Relaxed surfaces of Y2InRe3 (R-3m)

Miller indices refer to the conventional cell with roughly a = 5.4 Å, c = 13.8 Å. A slab's termination, or an adsorbate's site, needn't be the most stable one. Unless it was free, the lattice is the bulk crystal's, which may come from another functional.

A (0001) slab (3 In, 9 Re and 6 Y atoms), relaxed in r2SCAN with the first 6 atoms held:
18
Lattice="5.3601 0 0 -2.6801 4.642 0 0 0 28.8138" pbc="T T F"
In 0 3.095 12.385
Y 0 0 13.077
Re 2.68 0 14.753
Re -1.34 2.321 14.753
Re 1.34 2.321 14.753
Y 0 0 16.428
In 0 0 7.608
Y 2.68 1.547 8.353
Re 0 1.514 10.047
Re -1.369 3.885 10.047
Re 1.369 3.885 10.047
Y 2.68 1.547 11.707
In 2.68 1.547 17.128
Y 0 3.095 17.793
Re 1.311 0.757 19.464
Re 4.049 0.757 19.464
Re 2.68 3.128 19.464
Y 0 3.095 21.038

A (0001) slab (6 In, 18 Re and 12 Y atoms), relaxed in r2SCAN:
36
Lattice="5.3601 0 0 0 9.284 0 0 0 29.5059" pbc="T T F"
In 0 9.265 7.566
Y 2.68 1.627 8.369
Y 0 6.115 8.43
Re 0 1.534 9.996
Re 1.315 8.517 10.009
Re 4.046 8.517 10.009
Re 1.375 3.895 10.062
Re 3.985 3.895 10.062
Re 2.68 6.158 10.07
Y 2.68 1.566 11.678
Y 0 6.171 11.717
In 0 3.083 12.378
In 2.68 7.745 12.373
Y 2.68 4.643 13.064
Y 0 9.283 13.072
Re 1.345 2.323 14.748
Re 4.015 2.323 14.748
Re 2.68 0 14.753
Re 0 4.642 14.753
Re 1.345 6.961 14.758
Re 4.015 6.961 14.758
Y 0 0.001 16.434
Y 2.68 4.641 16.441
In 2.68 1.539 17.133
In 0 6.201 17.128
Y 0 3.113 17.789
Y 2.68 7.718 17.828
Re 2.68 3.126 19.436
Re 1.375 5.389 19.444
Re 3.985 5.389 19.444
Re 1.315 0.767 19.497
Re 4.046 0.767 19.497
Re 0 7.75 19.51
Y 0 3.169 21.076
Y 2.68 7.657 21.137
In 0 0.019 21.94
